Relaxed surfaces of Pb5In4Ca (P4/mmm)

Miller indices refer to the conventional cell with roughly a = 4.9 Å, c = 24.1 Å. A slab's termination, or an adsorbate's site, needn't be the most stable one. Unless it was free, the lattice is the bulk crystal's, which may come from another functional.

A (001) slab (2 Ca, 8 In and 10 Pb atoms), relaxed in r2SCAN with the first 12 atoms held:
20
Lattice="4.8122 0 0 0 4.8122 0 0 0 37.1911" pbc="T T F"
Ca 0 0 12.352
In 2.406 2.406 12.431
In 2.406 0 14.668
In 0 2.406 14.668
In 2.406 2.406 16.906
Ca 0 0 16.985
In 2.406 0 19.308
In 0 2.406 19.308
Pb 0 0 21.64
Pb 2.406 2.406 21.826
Pb 2.406 0 24.428
Pb 0 2.406 24.428
Pb 2.406 2.406 7.664
Pb 0 0 7.784
In 2.406 0 9.993
In 0 2.406 9.993
Pb 0 0 27.245
Pb 2.406 2.406 27.242
Pb 2.406 0 29.684
Pb 0 2.406 29.684

A (001) slab (2 Ca, 8 In and 10 Pb atoms), relaxed in r2SCAN with the first 12 atoms held:
20
Lattice="4.8122 0 0 0 4.8122 0 0 0 37.1658" pbc="T T F"
In 2.406 0 12.63
In 0 2.406 12.63
Ca 0 0 14.953
In 2.406 2.406 15.032
In 2.406 0 17.27
In 0 2.406 17.27
In 2.406 2.406 19.507
Ca 0 0 19.586
In 2.406 0 21.909
In 0 2.406 21.909
Pb 0 0 24.241
Pb 2.406 2.406 24.428
Pb 2.406 0 7.604
Pb 0 2.406 7.604
Pb 0 0 10.131
Pb 2.406 2.406 10.054
Pb 2.406 0 27.193
Pb 0 2.406 27.193
Pb 0 0 29.615
Pb 2.406 2.406 29.629

A (115) slab (8 Ca, 32 In and 40 Pb atoms), relaxed in r2SCAN with the first 40 atoms held:
80
Lattice="6.8055 0 0 3.4027 30.0524 0 0 0 23.9556" pbc="T T F"
Pb 3.403 14.031 10.315
In 3.403 8.202 10.44
In 1.701 11.145 10.397
In 5.104 11.145 10.397
Pb 6.805 14.184 10.42
Ca 6.805 8.267 10.484
Pb 5.104 17.292 10.491
Pb 8.507 17.292 10.491
In 1.701 5.394 10.575
In 5.104 5.394 10.575
Pb 3.403 20.42 10.575
Pb 6.805 20.42 10.575
Ca 3.403 2.521 10.666
In 6.805 2.586 10.711
Pb 5.104 23.549 10.66
Pb 8.507 23.549 10.66
Pb 6.805 26.656 10.73
Pb 3.403 26.81 10.836
In 5.104 29.695 10.754
In 8.507 29.695 10.754
Pb 6.805 12.104 13.12
In 6.805 6.275 13.245
In 1.701 9.219 13.202
In 5.104 9.219 13.202
Pb 3.403 12.258 13.225
Ca 3.403 6.341 13.289
Pb 5.104 15.365 13.296
Pb 8.507 15.365 13.296
In 1.701 3.468 13.38
In 5.104 3.468 13.38
Pb 3.403 18.494 13.38
Pb 6.805 18.494 13.38
Ca 6.805 0.595 13.471
In 3.403 0.66 13.516
Pb 5.104 21.622 13.465
Pb 8.507 21.622 13.465
Pb 3.403 24.73 13.535
Pb 6.805 24.883 13.641
In 5.104 27.769 13.558
In 8.507 27.769 13.558
In 1.656 13.114 7.616
In 5.149 13.114 7.616
Ca 3.403 10.197 7.722
In 6.805 10.216 7.691
Pb 6.805 16.054 7.665
Pb 3.403 16.154 7.679
In 1.763 7.248 7.808
In 5.042 7.248 7.808
Pb 5.088 19.295 7.802
Pb 8.523 19.295 7.802
Pb 6.805 22.466 7.847
Ca 6.805 4.427 7.891
In 3.403 4.54 7.859
Pb 3.403 22.509 7.856
In 1.573 1.551 8.011
In 5.233 1.551 8.011
Pb 5.12 25.466 7.97
Pb 8.491 25.466 7.97
Pb 3.403 28.661 8.044
Pb 6.805 29.021 8.067
In 1.573 7.311 15.945
In 5.233 7.311 15.945
Pb 3.403 9.894 15.888
Pb 6.805 10.253 15.911
Pb 1.717 13.448 15.986
Pb 5.088 13.448 15.986
In 1.763 1.614 16.148
In 5.042 1.614 16.148
In 3.403 4.322 16.096
Ca 6.805 4.435 16.064
Pb 3.403 16.448 16.108
Pb 6.805 16.405 16.1
Pb 5.12 19.619 16.154
Pb 8.491 19.619 16.154
Ca 6.805 28.717 16.233
Pb 6.805 22.76 16.277
Pb 3.403 22.86 16.291
In 5.059 25.8 16.34
In 8.552 25.8 16.34
In 3.403 28.698 16.264

A (100) slab (6 Ca, 24 In and 30 Pb atoms), relaxed in r2SCAN with the first 20 atoms held:
60
Lattice="4.8122 0 0 0 24.7725 0 0 0 27.0505" pbc="T T F"
Pb 0 0 12.322
Pb 2.406 2.627 12.322
Pb 0 5.414 12.322
In 2.406 7.747 12.322
Ca 0 10.07 12.322
In 2.406 12.386 12.322
Ca 0 14.703 12.322
In 2.406 17.026 12.322
Pb 0 19.358 12.322
Pb 2.406 22.146 12.322
Pb 2.406 0 14.728
Pb 0 2.627 14.728
Pb 2.406 5.228 14.728
In 0 7.747 14.728
In 2.406 10.149 14.728
In 0 12.386 14.728
In 2.406 14.624 14.728
In 0 17.026 14.728
Pb 2.406 19.544 14.728
Pb 0 22.146 14.728
Pb 0 0 7.324
Pb 2.406 2.483 7.447
Pb 2.406 22.29 7.447
Pb 0 5.882 7.457
Pb 0 18.891 7.457
Ca 0 10.087 7.564
Ca 0 14.686 7.564
In 2.406 7.858 7.657
In 2.406 16.914 7.657
In 2.406 12.386 7.764
Pb 2.406 0 9.714
Pb 0 2.567 9.661
Pb 2.406 5.123 9.668
Pb 2.406 19.65 9.668
Pb 0 22.205 9.661
In 2.406 10.129 9.948
In 0 12.386 9.933
In 2.406 14.643 9.948
In 0 7.76 10.009
In 0 17.013 10.009
In 2.406 12.386 16.938
In 2.406 7.694 17.085
Ca 0 10.079 17.056
Ca 0 14.693 17.056
In 2.406 17.078 17.085
Pb 0 5.185 17.24
Pb 0 19.587 17.24
Pb 0 0 17.371
Pb 2.406 2.575 17.394
Pb 2.406 22.198 17.394
In 2.406 10.334 19.413
In 2.406 14.439 19.413
Pb 2.406 5.479 19.509
In 0 7.805 19.487
In 0 12.386 19.534
In 0 16.967 19.487
Pb 2.406 19.293 19.509
Pb 0 2.605 19.62
Pb 0 22.168 19.62
Pb 2.406 0 19.707

A (113) slab (8 Ca, 32 In and 40 Pb atoms), relaxed in r2SCAN:
80
Lattice="6.8055 0 0 3.4027 26.7934 0 0 0 27.2151" pbc="T T F"
Pb 3.4 2.227 7.817
Pb 6.8 2.351 7.775
In 5.224 14.912 7.763
In 8.379 14.913 7.759
Pb 5.096 26.047 8.206
Pb 8.509 26.052 8.2
Ca 3.401 12.246 8.42
In 6.803 12.168 8.393
Pb 3.398 22.984 8.898
Pb 6.801 23.013 8.861
In 1.656 9.538 9.162
In 5.149 9.539 9.164
In 3.404 6.992 9.47
Pb 5.106 19.926 9.466
Pb 8.491 19.916 9.468
Ca 6.805 6.704 9.608
Pb 6.804 16.92 9.816
Pb 3.399 16.704 9.971
In 1.696 3.849 10.074
In 5.103 3.849 10.076
Pb 6.804 0.873 10.67
Pb 3.401 0.989 10.813
In 5.096 13.873 10.779
In 8.511 13.877 10.774
Pb 5.109 24.664 11.273
Pb 8.496 24.665 11.268
In 3.405 11.06 11.551
Ca 6.809 11.117 11.69
Pb 6.802 21.571 11.925
Pb 3.401 21.567 11.973
In 1.765 8.29 12.087
In 5.04 8.29 12.088
Ca 3.401 5.402 12.5
Pb 5.109 18.522 12.538
Pb 8.502 18.519 12.537
In 6.805 5.669 12.698
In 1.679 2.61 13.107
In 5.109 2.603 13.116
Pb 6.809 15.24 13.089
Pb 3.405 15.51 13.186
Pb 6.803 26.409 14.029
In 1.696 12.522 14.099
In 5.126 12.516 14.108
Pb 3.399 26.679 14.126
In 6.806 9.456 14.517
Ca 3.404 9.724 14.715
Pb 5.099 23.397 14.678
Pb 8.511 23.4 14.678
In 1.765 6.835 15.127
In 5.04 6.835 15.128
Pb 6.807 20.352 15.242
Pb 3.406 20.348 15.29
Ca 6.802 4.009 15.525
In 3.4 4.065 15.664
Pb 5.099 17.255 15.942
Pb 8.517 17.253 15.947
In 5.1 1.248 16.441
In 1.709 1.253 16.436
Pb 3.405 14.136 16.402
Pb 6.807 14.252 16.545
In 1.702 11.276 17.139
In 5.109 11.276 17.142
Pb 6.809 25.215 17.244
Pb 3.405 24.998 17.399
Ca 6.806 8.422 17.607
In 3.402 8.133 17.745
Pb 5.103 21.993 17.75
Pb 8.522 22.003 17.747
In 1.657 5.586 18.051
In 5.149 5.587 18.053
Pb 6.81 18.935 18.317
Pb 3.407 18.906 18.354
Ca 3.405 2.879 18.795
In 6.808 2.958 18.822
Pb 5.112 15.872 19.009
Pb 8.505 15.867 19.015
Pb 6.811 12.774 19.44
Pb 3.406 12.898 19.398
In 1.582 0.213 19.452
In 5.232 0.212 19.456
